Relaxed structures from a DFT study of interstitial H in amorphous Ga-Zn oxide (Ga:Zn = 1:5)

They can include metastable forms and reference structures, such as a clean host or a free molecule. Learned potentials proposed many of the starting structures, and made any amorphous part.

A periodic cell (Ga12HO78Zn60, charge +1), relaxed in HSE06:
151
Lattice="12.3414 0 0 0 12.3414 0 0 0 12.3414" pbc="T T T"
Zn 3.5 7.581 0.028
H 8.545 2.14 0.076
Zn 6.148 2.585 0.29
Zn 3.155 10.235 0.297
Ga 0.261 11.684 0.282
Zn 2.78 2.82 0.518
O 0.867 3.838 0.482
Zn 6.362 10.896 0.616
O 4.787 3.799 0.744
O 4.497 11.57 0.716
Zn 11.881 8.304 0.779
O 8.011 2.213 0.88
Ga 1.519 5.496 1.003
Zn 8.651 8.203 0.983
O 9.581 11.975 1.024
O 0.016 0.721 1.45
O 0.178 6.636 1.432
O 6.867 9.077 1.353
O 0.034 10.183 1.4
Zn 9.22 4.265 1.49
Ga 6.239 7.334 1.532
O 2.856 8.733 1.474
O 7.862 6.474 1.689
Ga 8.377 0.622 2.006
O 10.222 8.643 1.951
Zn 0.267 2.78 2.065
Zn 10.482 10.575 2.081
Zn 4.471 4.998 2.244
O 6.985 11.857 2.198
O 2.395 2.378 2.288
O 10.983 3.848 2.454
O 2.554 5.303 2.519
Zn 1.515 9.772 2.606
Zn 4.309 11.745 2.706
Zn 1.605 0.713 2.817
Zn 11.591 5.676 2.82
O 5.01 6.912 2.809
Zn 11.119 0.611 3.111
O 8.247 3.987 3.196
Zn 3.868 8.514 3.213
Zn 6.974 10.082 3.2
O 2.352 11.434 3.265
O 9.197 1.251 3.52
Zn 8.211 5.955 3.518
O 5.015 10.067 3.522
O 4.676 1.022 3.632
O 0.183 1.654 3.829
Zn 3.7 2.642 3.772
Ga 10.007 8.227 3.792
Zn 9.833 3.089 3.918
O 4.988 4.148 3.876
O 10.094 6.365 3.947
O 10.443 11.326 3.888
O 8.308 8.855 4.049
O 2.212 8.969 4.263
Zn 6.757 3.645 4.437
Ga 2.218 5.245 4.358
O 0.454 5.853 4.489
Zn 5.163 6.076 4.705
Zn 6.018 0.605 4.826
O 11.447 8.734 4.755
Zn 0.776 7.797 4.908
O 7.023 5.82 5.032
O 2.35 3.529 5.086
O 7.047 11.3 5.107
Zn 8.917 12.169 5.083
Zn 2.325 10.873 5.191
Zn 0.451 2.807 5.273
O 3.386 6.288 5.295
O 10.866 3.368 5.514
Zn 5.138 10.349 5.489
Zn 11.282 10.527 5.458
Zn 11.004 5.397 5.551
O 6.492 2.25 5.723
Zn 7.973 9.634 5.793
O 5.221 8.555 6.127
O 0.641 11.056 6.312
O 3.806 11.47 6.305
Zn 3.408 7.932 6.41
O 9.606 10.59 6.534
Ga 7.666 6.432 6.633
O 8.794 0.963 6.725
O 1.483 7.953 6.738
O 9.32 5.693 6.794
Zn 10.297 2.174 6.963
Zn 2.757 3.188 7.015
O 0.933 2.261 7.083
O 7.973 8.205 7.113
Ga 7.184 1.709 7.325
Zn 0.554 0.344 7.372
O 11.987 5.334 7.37
Zn 1.335 6.276 7.625
Zn 0.646 9.498 7.556
O 6.274 5.977 7.781
Zn 9.626 8.97 7.81
Zn 4.292 0.139 7.882
Zn 5.823 8.092 7.898
O 11.092 0.671 8.076
O 2.554 4.822 8.148
O 6.208 0.399 8.166
Zn 0.073 3.557 8.231
Ga 10.314 5.237 8.208
Zn 9.447 11.898 8.166
O 3.644 2.017 8.305
Zn 4.311 5.652 8.353
O 3.877 7.523 8.368
O 11.414 8.654 8.431
O 10.401 3.439 8.523
O 7.577 2.929 8.653
Zn 6.842 4.606 9.076
O 1.205 0.439 9.296
O 1.464 9.853 9.257
O 9.371 10.223 9.336
O 1.176 6.835 9.615
Zn 2.596 8.303 9.562
Zn 2.095 2.12 9.651
Zn 9.19 2.413 9.679
O 10.443 6.215 9.743
O 6.33 8.634 9.657
Zn 4.774 2.563 9.809
Ga 11.829 7.469 9.798
O 3.951 11.622 9.794
O 8.773 0.518 9.936
Zn 11.711 0.942 9.908
O 4.945 4.503 9.859
Zn 6.871 0.212 9.996
Ga 2.112 11.342 10.009
O 0.734 3.549 10.05
Zn 1.891 5.097 10.162
Zn 11.088 10.01 10.205
Zn 5.07 10.006 10.291
Zn 7.951 9.543 10.365
O 7.596 5.464 10.598
Zn 6.652 7.144 10.817
O 5.868 1.531 11.088
O 10.607 2.073 11.111
O 3.588 9.037 11.098
O 6.698 10.897 11.074
O 11.495 11.652 11.134
O 3.222 2.061 11.215
Ga 9.213 6.083 11.158
O 11.56 8.481 11.272
O 8.557 7.844 11.437
Zn 4.218 0.402 11.538
Zn 9.762 0.208 11.561
Zn 11.626 3.649 11.613
Zn 4.665 5.08 11.644
O 2.706 5.799 11.9
O 1.913 11.515 11.852
O 10.038 4.845 12.211
O 5.367 6.832 12.29

A periodic cell (Ga12HO78Zn60, charge +1), relaxed in r2SCAN:
151
Lattice="12.3414 0 0 0 12.3414 0 0 0 12.3414" pbc="T T T"
Zn 3.566 7.574 0.012
Zn 3.139 10.207 0.287
Ga 0.273 11.713 0.261
Zn 5.968 2.41 0.454
Zn 2.749 2.824 0.468
O 0.913 3.861 0.459
Zn 6.424 10.806 0.585
O 4.616 3.775 0.677
O 4.538 11.514 0.673
Zn 11.896 8.37 0.78
Zn 8.68 8.194 0.937
Ga 1.538 5.539 0.97
O 9.536 12.29 1.175
O 6.858 8.948 1.301
O 0.029 0.772 1.402
O 0.216 6.705 1.422
O 0.035 10.24 1.422
Zn 9.313 4.562 1.497
Ga 6.291 7.191 1.486
O 2.868 8.7 1.47
O 7.976 6.418 1.657
O 10.209 8.736 1.914
O 6.862 1.981 2.024
Zn 0.29 2.796 2.043
Zn 10.409 10.679 2.044
Ga 8.121 0.639 2.217
Zn 4.446 4.96 2.185
O 2.391 2.305 2.258
O 7.04 11.532 2.25
O 11.061 3.904 2.448
O 2.538 5.283 2.513
Zn 1.525 9.761 2.601
Zn 4.35 11.527 2.639
Zn 1.53 0.658 2.799
Zn 11.664 5.723 2.815
O 5.037 6.799 2.756
H 5.518 1.265 2.885
Zn 10.993 0.685 3.016
O 8.371 4.074 3.137
Zn 3.874 8.358 3.207
Zn 6.995 9.847 3.193
O 2.427 11.442 3.23
O 4.775 0.956 3.469
O 5.028 9.916 3.516
Zn 8.238 5.993 3.582
O 9.123 1.297 3.655
Zn 3.641 2.677 3.684
O 0.134 1.622 3.807
Zn 6.821 3.103 3.833
O 5.078 4.006 3.756
Ga 10.062 8.28 3.764
Zn 9.888 3.124 3.892
O 10.157 6.415 3.911
O 10.421 11.368 3.862
O 8.35 8.809 4.11
O 2.265 8.98 4.251
Ga 2.217 5.248 4.353
O 0.481 5.893 4.497
Zn 5.229 5.828 4.686
O 11.524 8.824 4.679
Zn 0.8 7.83 4.887
O 2.369 3.504 5.048
O 7.037 6.084 5.007
Zn 2.426 10.89 5.149
Zn 8.863 12.2 5.105
Zn 5.634 0.437 5.212
Zn 0.447 2.778 5.245
O 3.468 6.241 5.239
O 7.013 11.28 5.209
Zn 11.333 10.617 5.406
O 10.896 3.402 5.503
Zn 11.019 5.429 5.523
Zn 5.235 10.238 5.457
O 6.435 2.144 5.58
Zn 8.017 9.687 5.824
O 4.045 11.735 6.076
O 5.193 8.552 6.208
O 0.753 11.091 6.255
Zn 3.429 7.856 6.405
O 9.681 10.642 6.518
Ga 7.684 6.526 6.627
O 8.802 0.99 6.75
O 1.513 7.951 6.707
O 9.355 5.787 6.752
Zn 10.298 2.209 6.939
Zn 2.765 3.198 6.999
O 0.952 2.273 7.06
Ga 7.175 1.766 7.231
O 7.985 8.288 7.175
Zn 0.567 0.357 7.344
O 12.014 5.343 7.333
Zn 0.678 9.525 7.503
Zn 1.342 6.286 7.611
O 6.305 6.012 7.783
Zn 9.677 9.01 7.787
Zn 4.329 0.173 7.912
Zn 5.827 8.098 7.945
O 11.114 0.704 8.045
O 2.574 4.835 8.106
O 6.23 0.468 8.167
Zn 0.07 3.563 8.208
Ga 10.335 5.294 8.171
Zn 9.456 11.952 8.17
O 3.647 2.026 8.29
Zn 4.349 5.621 8.317
O 3.894 7.481 8.375
O 11.456 8.727 8.394
O 10.4 3.49 8.495
O 7.597 2.962 8.572
Zn 6.885 4.623 9.044
O 1.579 9.859 9.159
O 1.196 0.439 9.278
O 9.353 10.275 9.298
Zn 2.086 2.133 9.626
O 1.199 6.87 9.588
Zn 2.644 8.296 9.556
Zn 9.19 2.469 9.657
O 10.499 6.294 9.693
O 6.33 8.637 9.691
O 3.977 11.632 9.748
Zn 4.795 2.547 9.808
O 4.984 4.478 9.811
Ga 11.874 7.564 9.772
Zn 11.697 0.95 9.895
Zn 6.926 0.269 9.997
O 8.818 0.584 9.987
O 0.768 3.586 10.017
Ga 2.129 11.351 9.974
Zn 1.915 5.132 10.13
Zn 7.953 9.562 10.327
Zn 5.086 10.03 10.295
Zn 10.973 10.089 10.289
O 7.678 5.472 10.553
Zn 6.687 7.117 10.784
O 6.717 10.928 11.048
O 5.886 1.552 11.11
O 10.678 2.162 11.056
Ga 9.284 6.135 11.103
O 3.62 9.04 11.094
O 3.208 1.998 11.183
O 11.414 11.723 11.193
O 11.601 8.568 11.261
O 8.597 7.883 11.388
Zn 4.244 0.382 11.526
Zn 11.68 3.71 11.588
Zn 4.651 5.037 11.583
Zn 9.749 0.483 11.706
O 1.918 11.486 11.821
O 2.71 5.84 11.86
O 10.159 4.964 12.197
O 5.403 6.753 12.237

A periodic cell (Ga12HO78Zn60, charge +1), relaxed in HSE06:
151
Lattice="12.3414 0 0 0 12.3414 0 0 0 12.3414" pbc="T T T"
Zn 3.57 7.576 0.017
Zn 3.142 10.204 0.267
Ga 0.272 11.7 0.257
Zn 5.968 2.421 0.462
Zn 2.748 2.834 0.466
O 0.912 3.867 0.458
Zn 6.412 10.795 0.59
O 4.618 3.784 0.672
O 4.533 11.51 0.677
Zn 11.89 8.365 0.774
Zn 8.671 8.184 0.948
Ga 1.537 5.539 0.971
O 9.555 12.309 1.189
O 6.852 8.938 1.306
O 0.036 0.763 1.388
O 0.221 6.704 1.422
O 0.038 10.234 1.418
Zn 9.317 4.568 1.496
Ga 6.289 7.189 1.494
O 2.873 8.711 1.468
O 7.967 6.414 1.664
O 10.207 8.733 1.912
O 6.87 1.97 2.021
Zn 0.289 2.796 2.033
Zn 10.416 10.672 2.05
Ga 8.13 0.638 2.22
Zn 4.434 4.958 2.188
O 7.071 11.525 2.233
O 2.402 2.299 2.252
O 11.059 3.914 2.438
O 2.527 5.274 2.515
Zn 1.535 9.768 2.601
Zn 4.335 11.532 2.643
O 5.03 6.798 2.75
Zn 1.52 0.665 2.784
Zn 11.676 5.726 2.826
H 5.527 1.259 2.881
Zn 10.987 0.686 2.998
O 8.372 4.071 3.138
Zn 3.877 8.374 3.203
Zn 6.994 9.855 3.193
O 2.417 11.452 3.235
O 4.79 0.956 3.466
O 5.029 9.927 3.519
Zn 8.244 5.982 3.59
O 9.121 1.297 3.659
Zn 3.643 2.671 3.683
O 5.078 4.003 3.749
O 0.122 1.641 3.784
Zn 6.82 3.097 3.833
Ga 10.065 8.276 3.76
Zn 9.895 3.123 3.882
O 10.16 6.417 3.911
O 10.433 11.375 3.857
O 8.362 8.818 4.099
O 2.266 8.986 4.254
Ga 2.219 5.242 4.355
O 0.49 5.892 4.502
Zn 5.233 5.819 4.674
O 11.521 8.818 4.676
Zn 0.804 7.835 4.893
O 2.369 3.501 5.045
O 7.037 6.102 5.007
Zn 8.862 12.202 5.111
Zn 5.643 0.437 5.211
Zn 0.443 2.772 5.239
O 3.471 6.227 5.239
Zn 2.416 10.901 5.151
O 7.015 11.273 5.207
Zn 11.329 10.611 5.397
O 10.894 3.402 5.501
Zn 11.016 5.426 5.529
Zn 5.234 10.243 5.46
O 6.438 2.143 5.589
Zn 8.026 9.676 5.816
O 4.048 11.742 6.074
O 5.183 8.57 6.225
O 0.745 11.092 6.261
Zn 3.434 7.837 6.408
O 9.678 10.645 6.513
Ga 7.689 6.522 6.626
O 1.515 7.947 6.71
O 8.798 0.996 6.753
O 9.349 5.773 6.759
Zn 10.287 2.219 6.944
Zn 2.754 3.192 7.001
O 0.942 2.274 7.054
Ga 7.176 1.77 7.238
O 7.996 8.278 7.167
O 12.009 5.348 7.338
Zn 0.556 0.359 7.354
Zn 0.686 9.52 7.507
Zn 1.34 6.285 7.617
O 6.308 6.004 7.772
Zn 9.676 9.03 7.788
Zn 4.336 0.18 7.914
Zn 5.827 8.075 7.944
O 11.107 0.709 8.05
O 2.57 4.83 8.106
O 6.234 0.476 8.173
Zn 0.071 3.569 8.208
Ga 10.336 5.291 8.171
Zn 9.451 11.958 8.169
O 3.642 2.025 8.295
Zn 4.349 5.611 8.32
O 3.891 7.465 8.378
O 11.455 8.741 8.408
O 10.403 3.495 8.499
O 7.603 2.97 8.567
Zn 6.882 4.625 9.049
O 1.595 9.862 9.152
O 1.193 0.433 9.282
O 9.348 10.281 9.302
Zn 2.086 2.121 9.634
O 1.188 6.87 9.591
Zn 2.643 8.293 9.552
Zn 9.191 2.468 9.659
O 10.492 6.299 9.684
O 6.331 8.634 9.685
O 3.973 11.627 9.747
Zn 4.782 2.548 9.822
O 4.983 4.477 9.817
Ga 11.867 7.563 9.769
Zn 11.69 0.938 9.896
Zn 6.927 0.276 10.009
O 8.816 0.59 10.002
O 0.773 3.583 10.014
Ga 2.131 11.35 9.971
Zn 1.907 5.135 10.129
Zn 7.945 9.566 10.323
Zn 5.088 10.024 10.287
Zn 10.974 10.084 10.282
O 7.679 5.482 10.548
Zn 6.695 7.129 10.799
O 5.881 1.552 11.122
O 10.684 2.164 11.057
Ga 9.281 6.141 11.095
O 3.625 9.029 11.089
O 6.709 10.926 11.051
O 3.207 1.989 11.189
O 11.413 11.715 11.194
O 11.595 8.56 11.256
O 8.6 7.884 11.395
Zn 4.25 0.372 11.518
Zn 11.677 3.716 11.582
Zn 4.653 5.05 11.586
Zn 9.766 0.493 11.715
O 1.909 11.473 11.811
O 2.707 5.844 11.865
O 10.15 4.97 12.185
O 5.407 6.757 12.245

A periodic cell (Ga12HO78Zn60, charge -1), relaxed in r2SCAN:
151
Lattice="12.3414 0 0 0 12.3414 0 0 0 12.3414" pbc="T T T"
Zn 6.303 2.562 0.326
Zn 3.183 10.218 0.322
Ga 0.314 11.685 0.374
Zn 2.826 2.857 0.523
O 0.894 3.867 0.454
Zn 6.434 10.872 0.555
O 4.546 11.548 0.643
O 4.819 3.744 0.7
Zn 11.915 8.368 0.849
O 8.055 2.18 0.901
Ga 1.549 5.524 1.009
Zn 8.702 8.225 0.958
O 9.593 12.083 1.18
Zn 9.145 3.844 1.297
O 6.894 9.055 1.302
O 0.158 6.633 1.394
O 2.881 8.672 1.403
Ga 6.282 7.303 1.499
O 0.083 10.204 1.514
O 0.241 0.701 1.605
O 7.922 6.49 1.633
Zn 0.206 2.727 1.912
O 10.228 8.748 1.963
Ga 8.279 0.711 2.084
Zn 4.523 4.933 2.216
Zn 10.498 10.709 2.206
O 6.944 11.796 2.167
O 2.344 2.457 2.304
O 10.903 3.809 2.31
O 2.605 5.302 2.509
Zn 4.565 11.706 2.646
Zn 11.489 5.621 2.7
Zn 1.598 9.698 2.689
Zn 1.983 0.664 2.752
O 5.052 6.815 2.754
Zn 3.914 8.396 3.139
O 8.26 3.929 3.207
Zn 7.03 10.062 3.173
O 2.599 11.297 3.179
Zn 8.233 5.845 3.44
Zn 11.736 0.556 3.529
H 11.843 2.194 3.53
O 5.083 9.95 3.457
O 4.711 1.046 3.574
O 8.7 1.329 3.759
Zn 3.705 2.651 3.796
Zn 9.865 2.939 3.843
O 5.119 4.037 3.817
Ga 10.001 8.232 3.79
O 10.106 6.369 3.908
O 10.534 11.535 3.987
O 2.264 8.625 4.144
O 8.38 9.008 4.091
Zn 6.828 3.154 4.223
Ga 2.199 5.236 4.341
O 0.42 5.794 4.412
O 1.079 0.742 4.605
Zn 5.23 5.889 4.695
O 11.442 8.796 4.738
Zn 0.702 7.748 4.85
O 7.069 6.121 4.931
O 2.341 3.495 5.057
Zn 8.775 12.259 5.123
Zn 5.612 0.521 5.165
Zn 0.539 2.541 5.194
O 6.945 11.314 5.201
Zn 2.263 11.617 5.19
O 3.464 6.125 5.336
Zn 5.055 10.31 5.387
O 10.952 3.268 5.459
Zn 11.038 5.304 5.491
Zn 11.283 10.569 5.527
O 6.304 2.222 5.832
Zn 7.917 9.723 5.848
O 5.131 8.605 6.146
O 3.998 11.808 6.146
Zn 3.346 7.904 6.238
O 0.678 11.021 6.398
Ga 7.689 6.515 6.573
O 9.598 10.657 6.573
O 9.326 5.71 6.744
O 1.457 7.897 6.674
O 8.775 1.015 6.81
Zn 10.303 2.203 6.969
Zn 2.74 3.205 7.006
O 0.941 2.279 7.13
O 7.975 8.273 7.14
O 11.984 5.328 7.329
Zn 0.537 0.355 7.369
Ga 7.156 1.734 7.376
Zn 0.659 9.447 7.537
Zn 1.321 6.274 7.63
O 6.279 6.001 7.713
Zn 9.665 9.001 7.79
Zn 5.762 8.107 7.876
Zn 4.327 0.197 7.956
O 11.096 0.709 8.101
O 2.549 4.827 8.144
O 6.239 0.388 8.24
Zn 0.036 3.567 8.22
Ga 10.318 5.313 8.188
Zn 9.452 11.947 8.216
O 3.637 2.051 8.323
Zn 4.313 5.649 8.271
O 3.849 7.506 8.309
O 11.424 8.56 8.323
O 10.36 3.498 8.517
O 7.551 2.937 8.723
Zn 6.85 4.65 9.013
O 1.476 9.821 9.246
O 1.193 0.426 9.318
O 9.413 10.24 9.348
Zn 2.63 8.292 9.535
Zn 2.057 2.138 9.64
O 1.176 6.856 9.624
O 6.324 8.646 9.621
Zn 9.207 2.47 9.734
Zn 4.775 2.598 9.829
O 4.95 4.534 9.816
O 10.474 6.254 9.751
Ga 11.839 7.552 9.801
O 3.936 11.633 9.763
O 8.842 0.566 10.029
Zn 11.704 0.913 9.951
O 0.734 3.603 10.03
Ga 2.099 11.317 10.012
Zn 6.943 0.284 10.065
Zn 1.927 5.119 10.152
Zn 7.955 9.539 10.314
Zn 5.083 10.045 10.268
O 7.61 5.498 10.542
Zn 10.938 10.108 10.462
Zn 6.663 7.161 10.773
O 6.727 10.902 11.021
O 5.842 1.552 11.091
O 10.713 2.139 11.105
O 3.62 9.052 11.059
O 3.183 2.062 11.211
Ga 9.225 6.088 11.159
O 11.592 8.546 11.31
O 11.455 11.738 11.303
O 8.587 7.873 11.403
Zn 4.22 0.429 11.533
Zn 11.652 3.767 11.558
Zn 4.717 5.053 11.624
Zn 9.728 0.523 11.797
O 2.74 5.783 11.886
O 1.928 11.483 11.861
O 10.037 4.822 12.172
O 5.405 6.814 12.241
Zn 3.545 7.566 12.3

A periodic cell (Ga12HO78Zn60, charge -1), relaxed in HSE06:
151
Lattice="12.3414 0 0 0 12.3414 0 0 0 12.3414" pbc="T T T"
Zn 6.3 2.557 0.33
Zn 3.188 10.22 0.303
Ga 0.311 11.672 0.362
Zn 2.822 2.871 0.518
O 0.895 3.873 0.45
Zn 6.427 10.87 0.566
O 4.544 11.55 0.647
O 4.819 3.753 0.698
Zn 11.901 8.36 0.836
O 8.049 2.188 0.919
Ga 1.546 5.525 1.009
Zn 8.691 8.213 0.977
O 9.595 12.076 1.163
Zn 9.154 3.839 1.297
O 6.887 9.052 1.308
O 0.162 6.633 1.394
O 2.892 8.684 1.399
Ga 6.277 7.306 1.51
O 0.082 10.195 1.496
O 0.237 0.688 1.589
O 7.905 6.489 1.65
Zn 0.206 2.716 1.898
O 10.228 8.739 1.967
Ga 8.297 0.708 2.078
Zn 4.512 4.938 2.215
Zn 10.498 10.701 2.191
O 6.963 11.8 2.163
O 2.341 2.449 2.294
O 10.909 3.814 2.301
O 2.594 5.295 2.508
Zn 1.957 0.663 2.75
Zn 11.493 5.624 2.706
Zn 1.601 9.699 2.675
Zn 4.547 11.7 2.652
O 5.043 6.819 2.752
Zn 3.906 8.409 3.142
O 8.266 3.923 3.227
Zn 7.024 10.073 3.178
O 2.585 11.3 3.178
Zn 11.73 0.543 3.519
H 11.812 2.189 3.517
Zn 8.24 5.837 3.451
O 5.08 9.956 3.467
O 4.693 1.038 3.578
O 8.749 1.306 3.744
Zn 3.697 2.65 3.783
Zn 9.877 2.934 3.838
O 5.106 4.043 3.814
Ga 10.002 8.231 3.792
O 10.107 6.372 3.909
O 10.549 11.509 3.972
O 2.248 8.621 4.13
O 8.381 9.003 4.08
Zn 6.817 3.194 4.243
Ga 2.198 5.236 4.34
O 0.424 5.793 4.418
O 1.067 0.747 4.601
Zn 5.225 5.897 4.682
O 11.426 8.775 4.766
O 7.065 6.106 4.941
Zn 0.703 7.749 4.86
O 2.343 3.5 5.056
Zn 8.766 12.261 5.125
Zn 5.608 0.531 5.163
Zn 0.546 2.543 5.199
O 6.942 11.31 5.203
Zn 2.259 11.625 5.185
O 3.459 6.126 5.33
Zn 5.064 10.316 5.399
O 10.961 3.267 5.46
Zn 11.04 5.3 5.494
Zn 11.28 10.562 5.518
O 6.315 2.221 5.832
Zn 7.929 9.713 5.837
O 3.997 11.815 6.147
O 5.125 8.62 6.168
Zn 3.353 7.888 6.256
O 0.671 11.027 6.398
Ga 7.692 6.507 6.575
O 9.591 10.662 6.567
O 1.46 7.899 6.684
O 8.773 1.023 6.807
O 9.32 5.695 6.751
Zn 10.299 2.208 6.969
Zn 2.735 3.205 7.009
O 0.941 2.282 7.138
O 7.986 8.26 7.13
O 11.98 5.338 7.336
Zn 0.529 0.358 7.376
Ga 7.16 1.74 7.378
Zn 0.671 9.453 7.539
Zn 1.323 6.274 7.636
O 6.285 5.997 7.712
Zn 9.661 9.019 7.792
Zn 5.77 8.086 7.882
Zn 4.335 0.205 7.957
O 11.091 0.711 8.101
O 2.55 4.827 8.145
O 6.244 0.398 8.24
Zn 0.042 3.578 8.221
Ga 10.316 5.306 8.185
Zn 9.446 11.952 8.209
O 3.64 2.055 8.326
Zn 4.316 5.643 8.283
O 3.852 7.496 8.318
O 11.424 8.604 8.358
O 10.369 3.499 8.518
O 7.561 2.946 8.712
Zn 6.85 4.651 9.025
O 1.496 9.829 9.24
O 1.195 0.424 9.318
O 9.401 10.248 9.349
Zn 2.629 8.292 9.536
Zn 2.061 2.131 9.64
O 1.17 6.856 9.624
O 6.331 8.647 9.622
Zn 9.211 2.466 9.73
O 10.465 6.262 9.736
Zn 4.763 2.601 9.843
O 4.953 4.534 9.826
Ga 11.836 7.547 9.797
O 3.938 11.631 9.762
Zn 11.703 0.904 9.946
O 8.838 0.571 10.028
O 0.742 3.602 10.029
Ga 2.104 11.322 10.01
Zn 6.941 0.287 10.068
Zn 1.92 5.124 10.155
Zn 7.954 9.546 10.324
Zn 5.089 10.042 10.265
Zn 10.963 10.096 10.418
O 7.616 5.509 10.539
Zn 6.676 7.173 10.791
O 6.723 10.905 11.029
O 5.84 1.554 11.097
O 10.72 2.133 11.103
O 3.628 9.045 11.056
O 3.183 2.057 11.214
Ga 9.227 6.093 11.151
O 11.589 8.537 11.299
O 11.464 11.723 11.286
O 8.593 7.871 11.416
Zn 4.225 0.423 11.527
Zn 11.651 3.764 11.552
Zn 4.718 5.065 11.631
Zn 9.746 0.509 11.782
O 2.737 5.79 11.892
O 1.924 11.477 11.853
O 10.034 4.827 12.159
O 5.409 6.819 12.25
Zn 3.552 7.571 12.307

A periodic cell (Ga12HO78Zn60, charge -1), relaxed in r2SCAN:
151
Lattice="12.3414 0 0 0 12.3414 0 0 0 12.3414" pbc="T T T"
Zn 3.297 7.69 0.167
Zn 6.422 2.565 0.301
O 1.429 7.199 0.265
Zn 3.223 10.348 0.287
Ga 0.235 11.644 0.263
Zn 3.054 3.052 0.403
O 0.512 4.051 0.556
Zn 6.397 10.973 0.642
O 4.542 11.686 0.747
O 5.065 3.815 0.753
Ga 1.588 5.493 0.834
Zn 12.118 8.186 0.765
O 8.167 2.112 0.854
Zn 8.646 8.22 0.997
O 9.603 11.928 1.075
Zn 9.169 3.777 1.329
O 6.841 9.138 1.35
O 0.031 0.705 1.415
O 0.069 10.132 1.39
Ga 6.144 7.421 1.524
O 7.75 6.539 1.647
O 3.086 9.013 1.625
H 11.968 6.658 1.74
Ga 8.392 0.664 2.004
Zn 0.232 2.787 1.981
O 10.235 8.611 1.954
O 2.452 2.448 2.098
Zn 10.507 10.525 2.089
Zn 4.495 5.019 2.189
O 7.002 11.871 2.265
O 2.545 5.34 2.439
O 10.845 3.717 2.462
Zn 1.568 9.843 2.602
Zn 1.688 0.78 2.675
Zn 11.433 5.54 2.732
Zn 4.317 11.754 2.735
O 4.971 6.948 2.843
Zn 11.171 0.597 3.117
O 8.147 3.885 3.185
Zn 6.995 10.101 3.213
O 2.35 11.513 3.313
Zn 8.155 5.836 3.377
Zn 3.904 8.56 3.357
O 9.234 1.188 3.584
O 5.049 10.126 3.614
O 4.657 1.046 3.663
O 0.254 1.702 3.733
Zn 3.658 2.66 3.688
Ga 9.975 8.15 3.77
O 4.926 4.169 3.863
O 10 6.284 3.948
O 10.542 11.295 3.899
Zn 9.729 3.062 3.97
O 8.311 8.887 4.055
Ga 2.187 5.252 4.279
O 2.163 8.998 4.297
Zn 6.68 3.598 4.407
O 0.403 5.818 4.42
Zn 5.134 6.074 4.707
Zn 6.035 0.597 4.81
O 11.368 8.625 4.838
Zn 0.743 7.762 4.888
O 2.325 3.532 5.027
O 7.003 5.831 4.97
Zn 8.963 12.155 5.09
Zn 0.423 2.813 5.221
O 3.338 6.313 5.247
Zn 2.317 10.885 5.216
O 7.065 11.323 5.177
O 10.843 3.342 5.513
Zn 10.973 5.387 5.527
Zn 11.297 10.453 5.47
Zn 5.167 10.383 5.568
O 6.447 2.248 5.745
Zn 8 9.65 5.803
O 5.162 8.552 6.139
O 0.638 11.006 6.336
Zn 3.354 7.923 6.429
O 3.783 11.456 6.358
Ga 7.655 6.435 6.567
O 9.629 10.583 6.555
O 8.781 0.946 6.743
O 1.436 7.912 6.733
O 9.3 5.681 6.788
O 0.92 2.228 7.021
Zn 10.281 2.156 6.97
Zn 2.743 3.161 6.956
O 7.964 8.203 7.099
Zn 0.547 0.316 7.344
Ga 7.175 1.705 7.335
O 11.958 5.306 7.348
Zn 1.299 6.247 7.642
Zn 0.618 9.453 7.594
O 6.258 5.986 7.726
Zn 9.638 8.915 7.813
Zn 4.28 0.152 7.902
Zn 5.796 8.068 7.894
O 11.093 0.653 8.057
O 2.537 4.787 8.095
O 6.2 0.403 8.193
Zn 0.041 3.505 8.186
Ga 10.292 5.236 8.217
Zn 9.444 11.884 8.194
O 3.623 2.017 8.271
Zn 4.293 5.619 8.327
O 3.844 7.487 8.385
O 10.371 3.43 8.517
O 11.405 8.589 8.468
O 7.595 2.941 8.649
Zn 6.856 4.626 9.034
O 1.203 0.384 9.259
O 1.494 9.784 9.265
O 9.324 10.182 9.313
Zn 2.071 2.079 9.636
O 1.165 6.739 9.638
O 6.288 8.66 9.637
Zn 9.177 2.408 9.714
Zn 2.59 8.221 9.653
Zn 4.77 2.557 9.791
O 4.985 4.481 9.778
O 10.387 6.197 9.772
O 3.956 11.637 9.797
O 8.798 0.499 9.948
Zn 11.713 0.892 9.901
Ga 11.826 7.428 9.873
Zn 6.894 0.236 10.024
O 0.681 3.47 9.999
Ga 2.122 11.299 9.998
Zn 1.942 4.956 10.124
Zn 5.05 10.033 10.29
Zn 10.943 9.978 10.329
Zn 7.915 9.55 10.384
O 7.464 5.522 10.61
Zn 6.531 7.208 10.863
O 5.9 1.572 11.071
O 10.656 2.065 11.059
O 3.584 9.072 11.123
O 6.683 10.912 11.092
O 11.433 11.641 11.147
O 3.234 2.036 11.156
Ga 9.113 6.085 11.188
O 11.403 8.421 11.332
O 8.457 7.863 11.448
Zn 4.268 0.461 11.55
Zn 11.534 3.707 11.539
Zn 4.845 5.062 11.6
Zn 9.719 0.392 11.689
O 2.862 4.95 11.839
O 1.897 11.515 11.833
O 9.914 4.797 12.185
O 5.183 6.906 12.311
